Relaxed crystal structures

YVCo3 (I-4m2), relaxed in r2SCAN:
{"group": "I-4m2", "cell": {"a": 3.971, "c": 9.702}, "sites": [["Y", "2a", 0, 0, 0], ["V", "2c", 0, 0.5, 0.25], ["Co", "2d", 0, 0.5, 0.75], ["Co", "4e", 0, 0, 0.3808]]}

YVCo3 (Fm-3m), relaxed in r2SCAN:
{"group": "Fm-3m", "cell": {"a": 12.054}, "sites": [["Y", "24e", 0.2171, 0, 0], ["V", "24d", 0, 0.25, 0.25], ["Co", "32f", 0.1784, 0.1784, 0.1784], ["Co", "32f", 0.3775, 0.3775, 0.3775], ["Co", "4a", 0, 0, 0], ["Co", "4b", 0.5, 0.5, 0.5]]}

YVCo3 (P-6m2), relaxed in r2SCAN:
{"group": "P-6m2", "cell": {"a": 4.958, "c": 16.662}, "sites": [["V", "1c", "1/3", "2/3", 0], ["V", "1e", "2/3", "1/3", 0], ["V", "2g", 0, 0, 0.0605], ["Co", "6n", 0.5003, 0.4997, 0.1262], ["Y", "2g", 0, 0, 0.2239], ["Co", "2i", "2/3", "1/3", 0.2506], ["Y", "2h", "1/3", "2/3", 0.2927], ["Co", "6n", 0.8275, 0.1725, 0.38], ["Y", "1d", "1/3", "2/3", 0.5], ["V", "1b", 0, 0, 0.5], ["Co", "1f", "2/3", "1/3", 0.5]]}

YVCo3 (P3m1), relaxed in r2SCAN:
{"group": "P3m1", "cell": {"a": 4.881, "c": 17.138}, "sites": [["V", "1b", "1/3", "2/3", 0.0023], ["V", "1c", "2/3", "1/3", 0], ["V", "1a", 0, 0, 0.9425], ["V", "1a", 0, 0, 0.0596], ["Co", "3d", 0.5028, 0.4972, 0.1235], ["V", "1a", 0, 0, 0.2043], ["Co", "1c", "2/3", "1/3", 0.2432], ["Y", "1b", "1/3", "2/3", 0.2658], ["Co", "3d", 0.8343, 0.1657, 0.361], ["Y", "1b", "1/3", "2/3", 0.4524], ["Co", "1a", 0, 0, 0.491], ["Y", "1c", "2/3", "1/3", 0.5284], ["Co", "3d", 0.1663, 0.8337, 0.6213], ["Y", "1c", "2/3", "1/3", 0.7168], ["Co", "1b", "1/3", "2/3", 0.7501], ["Y", "1a", 0, 0, 0.7828], ["Co", "3d", 0.498, 0.502, 0.8764]]}

YVCo3 (P4/nmm), relaxed in r2SCAN:
{"group": "P4/nmm", "origin": 2, "cell": {"a": 4.034, "c": 9.493}, "sites": [["V", "2c", 0.25, 0.25, 0.0036], ["Co", "4f", 0.75, 0.25, 0.1568], ["Y", "2c", 0.25, 0.25, 0.3803], ["Co", "2c", 0.25, 0.25, 0.7187]]}

YVCo3 (Pmmn), relaxed in r2SCAN:
{"group": "Pmmn", "origin": 2, "cell": {"a": 4.083, "b": 4.001, "c": 18.76}, "sites": [["Co", "2b", 0.25, 0.75, 0.0001], ["V", "2a", 0.25, 0.25, 0.0792], ["V", "2a", 0.25, 0.25, 0.9231], ["Co", "2b", 0.25, 0.75, 0.1544], ["Co", "2b", 0.25, 0.75, 0.846], ["Co", "2a", 0.25, 0.25, 0.7806], ["Y", "2a", 0.25, 0.25, 0.277], ["Co", "2a", 0.25, 0.25, 0.6607], ["Co", "2b", 0.25, 0.75, 0.6048], ["Y", "2b", 0.25, 0.75, 0.4425]]}

YVCo3 (Pmmn), relaxed in r2SCAN:
{"group": "Pmmn", "origin": 2, "cell": {"a": 4.096, "b": 3.986, "c": 28.151}, "sites": [["V", "2a", 0.25, 0.25, 0.0003], ["Co", "2b", 0.25, 0.75, 0.0515], ["Co", "2b", 0.25, 0.75, 0.9486], ["V", "2a", 0.25, 0.25, 0.1046], ["V", "2a", 0.25, 0.25, 0.8964], ["Co", "2b", 0.25, 0.75, 0.1546], ["Co", "2b", 0.25, 0.75, 0.8458], ["Co", "2a", 0.25, 0.25, 0.8019], ["Y", "2a", 0.25, 0.25, 0.2372], ["Co", "2a", 0.25, 0.25, 0.7229], ["Co", "2b", 0.25, 0.75, 0.6853], ["Y", "2b", 0.25, 0.75, 0.3526], ["Co", "2b", 0.25, 0.75, 0.6065], ["Co", "2a", 0.25, 0.25, 0.5697], ["Y", "2a", 0.25, 0.25, 0.4623]]}

YVCo3 (Pmmn), relaxed in r2SCAN:
{"group": "Pmmn", "origin": 2, "cell": {"a": 4.044, "b": 4.005, "c": 47.555}, "sites": [["V", "2a", 0.25, 0.25, 0], ["V", "2a", 0.25, 0.25, 0.0622], ["V", "2a", 0.25, 0.25, 0.9378], ["V", "2a", 0.25, 0.25, 0.1247], ["V", "2a", 0.25, 0.25, 0.8757], ["Co", "2b", 0.25, 0.75, 0.031], ["Co", "2b", 0.25, 0.75, 0.9689], ["Co", "2b", 0.25, 0.75, 0.0929], ["Co", "2b", 0.25, 0.75, 0.9069], ["Co", "2b", 0.25, 0.75, 0.1536], ["Co", "2b", 0.25, 0.75, 0.8453], ["Co", "2a", 0.25, 0.25, 0.8191], ["Y", "2a", 0.25, 0.25, 0.2032], ["Y", "2b", 0.25, 0.75, 0.2729], ["Y", "2a", 0.25, 0.25, 0.3424], ["Y", "2b", 0.25, 0.75, 0.4117], ["Y", "2a", 0.25, 0.25, 0.4775], ["Co", "2a", 0.25, 0.25, 0.7724], ["Co", "2a", 0.25, 0.25, 0.6809], ["Co", "2a", 0.25, 0.25, 0.6341], ["Co", "2a", 0.25, 0.25, 0.5417], ["Co", "2b", 0.25, 0.75, 0.75], ["Co", "2b", 0.25, 0.75, 0.7034], ["Co", "2b", 0.25, 0.75, 0.6113], ["Co", "2b", 0.25, 0.75, 0.5641]]}

YVCo3 (P-3m1), relaxed in r2SCAN:
{"group": "P-3m1", "cell": {"a": 3.976, "c": 34.261}, "sites": [["Co", "2d", "1/3", "2/3", 0], ["Y", "2c", 0, 0, 0.058], ["Co", "2d", "1/3", "2/3", 0.1161], ["Co", "2d", "1/3", "2/3", 0.8838], ["Y", "2c", 0, 0, 0.1739], ["Co", "2d", "1/3", "2/3", 0.2325], ["Co", "2d", "1/3", "2/3", 0.7686], ["Y", "2c", 0, 0, 0.2886], ["Co", "2d", "1/3", "2/3", 0.3479], ["Co", "2d", "1/3", "2/3", 0.6397], ["V", "2c", 0, 0, 0.3853], ["Co", "2d", "1/3", "2/3", 0.415], ["V", "2d", "1/3", "2/3", 0.5645], ["Co", "2c", 0, 0, 0.4622], ["V", "2d", "1/3", "2/3", 0.4866]]}

YVCo3 (Pmmn), relaxed in r2SCAN:
{"group": "Pmmn", "origin": 2, "cell": {"a": 4.077, "b": 4.01, "c": 37.552}, "sites": [["Co", "2a", 0.25, 0.25, 0], ["Co", "2b", 0.25, 0.75, 0.0366], ["Co", "2b", 0.25, 0.75, 0.9635], ["V", "2a", 0.25, 0.25, 0.0754], ["V", "2a", 0.25, 0.25, 0.9249], ["Co", "2b", 0.25, 0.75, 0.1142], ["Co", "2b", 0.25, 0.75, 0.8858], ["V", "2a", 0.25, 0.25, 0.1535], ["V", "2a", 0.25, 0.25, 0.8473], ["Co", "2b", 0.25, 0.75, 0.1912], ["Co", "2b", 0.25, 0.75, 0.809], ["Co", "2a", 0.25, 0.25, 0.7763], ["Y", "2a", 0.25, 0.25, 0.2524], ["Co", "2a", 0.25, 0.25, 0.7164], ["Co", "2b", 0.25, 0.75, 0.6882], ["Y", "2b", 0.25, 0.75, 0.3346], ["Y", "2b", 0.25, 0.75, 0.6075], ["Co", "2b", 0.25, 0.75, 0.4183], ["Co", "2a", 0.25, 0.25, 0.4458], ["Y", "2a", 0.25, 0.25, 0.5293]]}

YVCo3 (Pmmn), no spin, relaxed in r2SCAN:
{"group": "Pmmn", "origin": 2, "cell": {"a": 3.85, "b": 3.716, "c": 50.417}, "sites": [["V", "2a", 0.25, 0.25, 0.0001], ["V", "2a", 0.25, 0.25, 0.0661], ["V", "2a", 0.25, 0.25, 0.9346], ["V", "2a", 0.25, 0.25, 0.1324], ["V", "2a", 0.25, 0.25, 0.8695], ["Co", "2b", 0.25, 0.75, 0.0329], ["Co", "2b", 0.25, 0.75, 0.967], ["Co", "2b", 0.25, 0.75, 0.0986], ["Co", "2b", 0.25, 0.75, 0.9014], ["Co", "2b", 0.25, 0.75, 0.1629], ["Co", "2b", 0.25, 0.75, 0.837], ["Co", "2a", 0.25, 0.25, 0.809], ["Y", "2a", 0.25, 0.25, 0.2102], ["Y", "2b", 0.25, 0.75, 0.2785], ["Y", "2a", 0.25, 0.25, 0.3454], ["Y", "2b", 0.25, 0.75, 0.4122], ["Y", "2a", 0.25, 0.25, 0.4764], ["Co", "2a", 0.25, 0.25, 0.767], ["Co", "2a", 0.25, 0.25, 0.6764], ["Co", "2a", 0.25, 0.25, 0.6327], ["Co", "2a", 0.25, 0.25, 0.5415], ["Co", "2b", 0.25, 0.75, 0.7435], ["Co", "2b", 0.25, 0.75, 0.7002], ["Co", "2b", 0.25, 0.75, 0.6092], ["Co", "2b", 0.25, 0.75, 0.5649]]}

YVCo3 (Pmmn), relaxed in r2SCAN:
{"group": "Pmmn", "origin": 2, "cell": {"a": 4.101, "b": 3.972, "c": 66.006}, "sites": [["V", "2a", 0.25, 0.25, 0], ["V", "2a", 0.25, 0.25, 0.0444], ["V", "2a", 0.25, 0.25, 0.9557], ["V", "2a", 0.25, 0.25, 0.0888], ["V", "2a", 0.25, 0.25, 0.9113], ["V", "2a", 0.25, 0.25, 0.1334], ["V", "2a", 0.25, 0.25, 0.867], ["Co", "2b", 0.25, 0.75, 0.0222], ["Co", "2b", 0.25, 0.75, 0.9778], ["Co", "2b", 0.25, 0.75, 0.0665], ["Co", "2b", 0.25, 0.75, 0.9335], ["Co", "2b", 0.25, 0.75, 0.1106], ["Co", "2b", 0.25, 0.75, 0.8894], ["Co", "2b", 0.25, 0.75, 0.1547], ["Co", "2b", 0.25, 0.75, 0.8455], ["Co", "2a", 0.25, 0.25, 0.8267], ["Y", "2a", 0.25, 0.25, 0.1899], ["Y", "2b", 0.25, 0.75, 0.2395], ["Y", "2a", 0.25, 0.25, 0.2889], ["Y", "2b", 0.25, 0.75, 0.3384], ["Y", "2a", 0.25, 0.25, 0.3878], ["Y", "2b", 0.25, 0.75, 0.437], ["Y", "2a", 0.25, 0.25, 0.4839], ["Co", "2a", 0.25, 0.25, 0.7931], ["Co", "2a", 0.25, 0.25, 0.7279], ["Co", "2a", 0.25, 0.25, 0.6944], ["Co", "2a", 0.25, 0.25, 0.6288], ["Co", "2a", 0.25, 0.25, 0.5954], ["Co", "2a", 0.25, 0.25, 0.5296], ["Co", "2b", 0.25, 0.75, 0.7772], ["Co", "2b", 0.25, 0.75, 0.7438], ["Co", "2b", 0.25, 0.75, 0.6784], ["Co", "2b", 0.25, 0.75, 0.6449], ["Co", "2b", 0.25, 0.75, 0.5792], ["Co", "2b", 0.25, 0.75, 0.5455]]}

YVCo3 (R-3m), relaxed in r2SCAN:
{"group": "R-3m", "cell": {"a": 4, "c": 33.708}, "sites": [["Y", "6c", 0, 0, 0.0946], ["V", "6c", 0, 0, 0.3605], ["Co", "3a", 0, 0, 0], ["Co", "3b", 0, 0, 0.5], ["Co", "6c", 0, 0, 0.1767], ["Co", "6c", 0, 0, 0.293]]}
